Relaxed structures from a DFT study of the aqueous oxidation of the Ge-Si bond of Ge(OSiH3)2(SiH3)-SiH3 (a cluster model of SiGe under its native oxide) by peracetic acid; 3 further explicit waters

They can include metastable forms and fragments. Learned potentials proposed many of the starting structures.

The reactants' complex (2 C, 1 Ge, 22 H, 8 O and 4 Si atoms, singlet), relaxed in B3LYP-D4 in a continuum of water:
37
pbc="F F F"
Si 2.53 2.775 -1.178
O 1.242 1.75 -1.083
Ge 0.192 1.037 0.255
Si 1.139 1.675 2.377
O 0.576 -0.73 -0.032
Si 2.066 -1.426 -0.212
Si -2.067 1.557 -0.372
O -3.027 -2.038 1.035
O -2.032 -2.452 1.976
C -1.333 -1.427 2.515
C -0.301 -1.949 3.467
O -1.521 -0.262 2.231
O -1.935 -0.825 -3.331
O 0.362 0.675 -3.493
O -1.486 -2.248 -1.031
H 2.824 2.982 -2.616
H 2.218 4.079 -0.541
H 3.719 2.19 -0.508
H 1.626 0.464 3.074
H 2.272 2.604 2.133
H 0.098 2.362 3.177
H 1.968 -2.829 0.253
H 2.491 -1.407 -1.632
H 3.065 -0.688 0.602
H -2.004 2.407 -1.587
H -2.858 0.34 -0.636
H -2.656 2.333 0.746
H 0.686 1.07 -2.652
H -0.245 -1.279 4.335
H 0.672 -1.923 2.949
H -0.513 -2.978 3.781
H -0.731 -1.724 -0.676
H -1.934 -1.381 -4.124
H 0.243 1.429 -4.09
H -1.114 -0.276 -3.401
H -1.723 -1.78 -1.87
H -2.507 -2.109 0.158

The products' complex (2 C, 1 Ge, 22 H, 8 O and 4 Si atoms, singlet), relaxed in B3LYP-D4 in a continuum of water:
37
pbc="F F F"
Si -3.251 -0.524 -0.827
O -2.26 -0.233 0.456
Ge -0.51 -0.054 0.754
Si 0.349 2.167 0.857
O 0.285 -1.316 -0.256
Si 0.251 -2.968 -0.102
Si -1.506 -1.407 3.458
O -0.381 -0.833 2.392
O -0.738 1.138 -1.78
C -0.211 1.752 -2.707
C -0.958 2.714 -3.584
O 1.069 1.639 -3.004
O 2.353 -0.115 -1.606
O 3.616 0.444 0.769
O 2.38 -0.996 2.776
H -3.768 0.74 -1.403
H -2.56 -1.308 -1.878
H -4.398 -1.314 -0.313
H 1.369 2.387 -0.182
H 0.923 2.325 2.214
H -0.826 3.048 0.684
H 1.214 -3.418 0.931
H -1.112 -3.419 0.269
H 0.633 -3.53 -1.418
H -0.768 -1.852 4.663
H -2.246 -2.556 2.881
H -2.473 -0.345 3.829
H 1.614 -0.635 -1.218
H -2.035 2.654 -3.391
H -0.744 2.51 -4.643
H -0.603 3.735 -3.367
H 2.847 0.191 -0.806
H 1.561 0.976 -2.396
H 3.151 -0.042 1.494
H 3.717 1.351 1.093
H 2.618 -1.927 2.645
H 1.399 -0.981 2.716

An intermediate (2 C, 1 Ge, 22 H, 8 O and 4 Si atoms, singlet), relaxed in B3LYP-D4 in a continuum of water:
37
pbc="F F F"
Si -2.585 1.348 -1.145
O -1.277 0.411 -0.751
Ge -1.057 -0.561 0.823
Si -0.885 0.853 2.734
O -2.898 -0.997 0.923
Si -3.933 -2.012 0.174
Si -0.087 -2.72 0.417
O 1.02 0.357 0.514
O 2.103 -0.42 1.032
C 2.983 -0.786 0.105
C 4.105 -1.594 0.678
O 2.872 -0.504 -1.085
O 0.774 0.456 -2.321
O 1.24 2.948 -2.393
O 1.657 2.917 0.252
H -3.709 0.536 -1.668
H -3.047 2.116 0.037
H -2.131 2.281 -2.204
H -2.094 0.783 3.597
H -0.709 2.251 2.267
H 0.298 0.441 3.529
H -3.474 -2.366 -1.197
H -4.093 -3.28 0.939
H -5.27 -1.369 0.066
H 0.857 -2.665 -0.724
H -1.179 -3.678 0.109
H 0.625 -3.179 1.634
H -0.039 0.398 -1.707
H 4.081 -1.608 1.774
H 5.06 -1.181 0.321
H 4.014 -2.623 0.295
H 0.958 1.475 -2.428
H 1.548 0.094 -1.775
H 1.366 3.071 -1.41
H 0.44 3.448 -2.622
H 1.437 1.952 0.406
H 1.029 3.407 0.803

An intermediate (2 C, 1 Ge, 22 H, 8 O and 4 Si atoms, singlet), relaxed in B3LYP-D4 in a continuum of water:
37
pbc="F F F"
Si -2.779 0.445 -2.125
O -1.466 0.365 -1.116
Ge -1.457 -0.023 0.719
Si -1.669 2.158 1.745
O -3.17 -0.658 0.84
Si -3.92 -2.114 0.714
Si 0.042 -1.909 1.2
O 1.299 -0.624 0.493
O 2.63 -1.206 0.446
C 3.214 -1.112 -0.745
C 4.563 -1.765 -0.754
O 2.714 -0.557 -1.715
O 0.804 1.184 -1.994
O 1.494 3.169 -0.584
O 2.001 1.745 1.625
H -3.424 -0.882 -2.275
H -3.78 1.415 -1.616
H -2.273 0.897 -3.443
H -3.107 2.449 1.974
H -1.094 3.19 0.848
H -0.951 2.18 3.045
H -3.209 -3.026 -0.219
H -4.042 -2.774 2.038
H -5.286 -1.87 0.183
H 0.446 -2.872 0.136
H -1.188 -2.689 1.699
H 0.811 -1.97 2.475
H -0.096 0.85 -1.647
H 4.821 -2.192 0.222
H 5.31 -1.013 -1.049
H 4.556 -2.556 -1.52
H 1.069 2.02 -1.43
H 1.49 0.466 -1.806
H 1.654 2.749 0.306
H 0.746 3.774 -0.456
H 1.681 0.863 1.307
H 1.566 1.895 2.478

A reactant or product on its own (1 Ge, 12 H, 3 O and 4 Si atoms, singlet), relaxed in B3LYP-D4 in a continuum of water:
20
pbc="F F F"
Si 1.495 2.131 0.821
O 0.107 1.629 0.078
Ge -0.365 0.129 -0.781
Si -1.38 0.503 -2.906
O 1.141 -0.84 -0.841
Si 1.688 -2.149 0.005
O -1.405 -0.743 0.388
Si -1.867 -0.461 1.949
H 1.177 3.388 1.539
H 1.975 1.112 1.787
H 2.562 2.386 -0.178
H -0.365 1.159 -3.76
H -1.772 -0.821 -3.437
H -2.553 1.374 -2.676
H 0.929 -3.369 -0.365
H 3.117 -2.33 -0.344
H 1.557 -1.927 1.466
H -2.783 0.704 2.022
H -0.687 -0.199 2.81
H -2.57 -1.675 2.423
